Relaxed structures: P4/nmm SrHBr(001) on Fd-3m Si(100)

4 cells of SrHBr(001) on 5 of Si(100), with [010] along [01-3]; the film is strained by +1.9% and +1.9% in the plane and −2.2% along its normal. The learned potential PET-MAD placed the film on the substrate, for up to three pairs of terminations. DFT then relaxed up to 6 Å on each side of the interface, with the rest of the substrate held and the rest of the film rigid, and the same atoms of each slab alone.

The interface (24 Br, 34 H, 85 Si and 24 Sr atoms), relaxed in r2SCAN+rVV10:
167
Lattice="3.8403 7.6806 0 -7.6806 3.8403 0 0 0 57.6" pbc="T T F"
H -1.918 1.659 6.6
H -5.758 5.5 6.6
H -1.918 5.5 6.6
H 1.923 5.5 6.6
H -1.918 9.34 6.6
H -5.766 3.691 7.75
H -1.926 3.691 7.75
H -5.766 7.531 7.75
H -1.926 7.531 7.75
H 1.915 7.531 7.75
Si -1.921 2.223 7.974
Si -5.761 6.063 7.974
Si -1.92 6.063 7.974
Si 1.92 6.063 7.974
Si -1.921 9.904 7.974
Si -0.001 1.895 9.265
Si -3.842 5.736 9.265
Si -0.001 5.736 9.265
Si -3.842 9.576 9.265
Si -0.001 9.576 9.265
Si -3.84 3.818 10.621
Si 0 3.818 10.621
Si -3.84 7.658 10.621
Si 0 7.658 10.621
Si -3.84 11.498 10.621
Si -5.761 3.842 11.977
Si -1.921 3.842 11.977
Si 1.92 3.842 11.977
Si -1.921 7.683 11.977
Si 1.92 7.683 11.977
Si -1.92 1.92 13.332
Si -5.76 5.76 13.332
Si -1.92 5.76 13.332
Si 1.92 5.76 13.332
Si -1.92 9.601 13.332
Si -3.84 1.92 14.69
Si 0 1.92 14.69
Si -3.84 5.76 14.69
Si 0 5.76 14.69
Si -3.84 9.601 14.69
Si 0 0 16.047
Si -3.84 3.84 16.047
Si 0 3.84 16.047
Si -3.84 7.681 16.047
Si 0 7.681 16.047
Si -5.76 3.84 17.405
Si -1.92 3.84 17.405
Si 1.92 3.84 17.405
Si -1.92 7.681 17.405
Si 1.92 7.681 17.405
Si -1.92 1.92 18.763
Si -5.76 5.76 18.763
Si -1.92 5.76 18.763
Si 1.92 5.76 18.763
Si -1.92 9.601 18.763
Si -3.84 1.92 20.121
Si 0 1.92 20.121
Si -3.84 5.76 20.121
Si 0 5.76 20.121
Si -3.84 9.601 20.121
Si 0 0 21.478
Si -3.84 3.84 21.478
Si 0 3.84 21.478
Si -3.84 7.681 21.478
Si 0 7.681 21.478
Si -5.76 3.84 22.836
Si -1.92 3.84 22.836
Si 1.92 3.84 22.836
Si -1.92 7.681 22.836
Si 1.92 7.681 22.836
Si -1.92 1.92 24.194
Si -5.76 5.76 24.194
Si -1.92 5.76 24.194
Si 1.92 5.76 24.194
Si -1.92 9.601 24.194
Si -0.014 1.854 25.519
Si 0.001 5.825 25.545
Si -3.834 9.529 25.545
Si -3.846 1.971 25.554
Si -3.829 5.769 25.609
Si -0.013 3.828 26.761
Si 3.78 7.59 26.875
Si 0.042 7.77 26.948
Si -3.819 3.851 26.992
Si -3.832 7.675 27.024
Si -5.841 3.787 28.245
Si 1.809 3.933 28.23
Si -1.818 3.729 28.278
Si 1.944 7.671 28.344
Si -1.881 7.832 28.396
Si -0.973 5.759 29.076
Si -6.605 5.784 29.206
Si 1.304 5.756 29.642
Si -1.274 1.874 29.67
Si -1.345 9.774 29.716
Br -3.354 9.858 31.504
Br -5.55 6.045 31.564
Br -1.8 4.5 31.928
Br 0.162 8.033 32.173
Sr -0.788 1.401 32.896
Sr 1.142 5.225 32.93
Sr -4.566 3.263 32.96
Sr -2.647 7.163 33.135
H 0.231 3.269 34.224
H -6.521 4.252 34.217
H 2.248 7.087 34.235
H -4.628 8.094 34.228
H -2.633 2.382 34.299
H -3.726 5.247 34.302
H -0.753 6.149 34.404
H -1.76 9.11 34.362
Sr -1.715 4.258 35.604
Sr -5.585 6.168 35.639
Sr 0.235 8.097 35.559
Sr -3.632 10.037 35.651
Br -0.755 1.378 36.736
Br -4.595 3.298 36.736
Br 1.166 5.218 36.736
Br -2.675 7.138 36.736
Br -1.712 4.259 38.907
Br -5.553 6.179 38.907
Br 0.208 8.099 38.907
Br -3.633 10.019 38.907
Sr -0.753 1.378 40.032
Sr -4.594 3.298 40.032
Sr 1.167 5.218 40.032
Sr -2.673 7.138 40.032
H -2.675 2.336 41.365
H 0.207 3.298 41.365
H -6.515 4.256 41.365
H -3.633 5.218 41.365
H -0.755 6.176 41.365
H 2.127 7.139 41.365
H -4.595 8.096 41.365
H -1.713 9.059 41.365
Sr -1.715 4.257 42.696
Sr -5.555 6.177 42.696
Sr 0.205 8.097 42.696
Sr -3.635 10.018 42.696
Br -0.755 1.378 43.822
Br -4.595 3.298 43.822
Br 1.166 5.218 43.822
Br -2.675 7.138 43.822
Br -1.712 4.259 45.992
Br -5.553 6.179 45.992
Br 0.208 8.099 45.992
Br -3.633 10.019 45.992
Sr -0.762 1.38 47.135
Sr -4.602 3.3 47.135
Sr 1.159 5.22 47.135
Sr -2.682 7.14 47.135
H -2.674 2.339 48.451
H 0.2 3.299 48.452
H -6.514 4.259 48.451
H -3.64 5.219 48.452
H -0.754 6.179 48.451
H 2.121 7.139 48.452
H -4.594 8.1 48.451
H -1.72 9.06 48.452
Sr -1.715 4.259 49.75
Sr -5.556 6.179 49.75
Sr 0.205 8.099 49.75
Sr -3.635 10.02 49.75
Br -0.756 1.382 50.99
Br -4.596 3.302 50.99
Br 1.165 5.222 50.99
Br -2.676 7.142 50.99

The strained slab of P4/nmm SrHBr(001) alone (24 Br, 24 H and 24 Sr atoms), relaxed in r2SCAN+rVV10:
72
Lattice="3.8403 7.6806 0 -7.6806 3.8403 0 0 0 33.6" pbc="T T F"
Br -1.711 4.241 7.186
Br -5.548 6.158 7.18
Br 0.21 8.078 7.183
Br -3.633 10.003 7.183
Sr -0.749 1.357 8.418
Sr -4.591 3.281 8.418
Sr 1.172 5.202 8.419
Sr -2.669 7.12 8.417
H -2.671 2.318 9.715
H 0.211 3.276 9.716
H -6.51 4.238 9.716
H -3.63 5.197 9.718
H -0.749 6.16 9.716
H 2.131 7.118 9.717
H -4.59 8.08 9.715
H -1.709 9.038 9.714
Sr -1.707 4.238 11.024
Sr -5.548 6.157 11.026
Sr 0.212 8.079 11.025
Sr -3.627 9.999 11.027
Br -0.748 1.354 12.166
Br -4.588 3.274 12.166
Br 1.172 5.194 12.166
Br -2.668 7.114 12.166
Br -1.706 4.235 14.336
Br -5.546 6.155 14.336
Br 0.215 8.076 14.336
Br -3.626 9.996 14.336
Sr -0.746 1.354 15.462
Sr -4.587 3.274 15.462
Sr 1.174 5.194 15.462
Sr -2.666 7.115 15.462
H -2.668 2.312 16.795
H 0.214 3.275 16.795
H -6.508 4.232 16.795
H -3.626 5.195 16.795
H -0.748 6.153 16.795
H 2.134 7.115 16.795
H -4.588 8.073 16.795
H -1.706 9.035 16.795
Sr -1.708 4.234 18.126
Sr -5.548 6.154 18.126
Sr 0.212 8.074 18.126
Sr -3.628 9.994 18.126
Br -0.748 1.354 19.252
Br -4.588 3.274 19.252
Br 1.172 5.194 19.252
Br -2.668 7.114 19.252
Br -1.706 4.235 21.422
Br -5.546 6.155 21.422
Br 0.215 8.076 21.422
Br -3.626 9.996 21.422
Sr -0.755 1.356 22.564
Sr -4.595 3.276 22.564
Sr 1.165 5.197 22.564
Sr -2.675 7.117 22.564
H -2.667 2.316 23.881
H 0.207 3.276 23.882
H -6.508 4.236 23.881
H -3.633 5.196 23.882
H -0.747 6.156 23.881
H 2.127 7.116 23.882
H -4.587 8.076 23.881
H -1.713 9.036 23.882
Sr -1.708 4.236 25.18
Sr -5.549 6.156 25.18
Sr 0.212 8.076 25.18
Sr -3.629 9.996 25.18
Br -0.749 1.358 26.42
Br -4.589 3.278 26.42
Br 1.171 5.199 26.42
Br -2.669 7.119 26.42
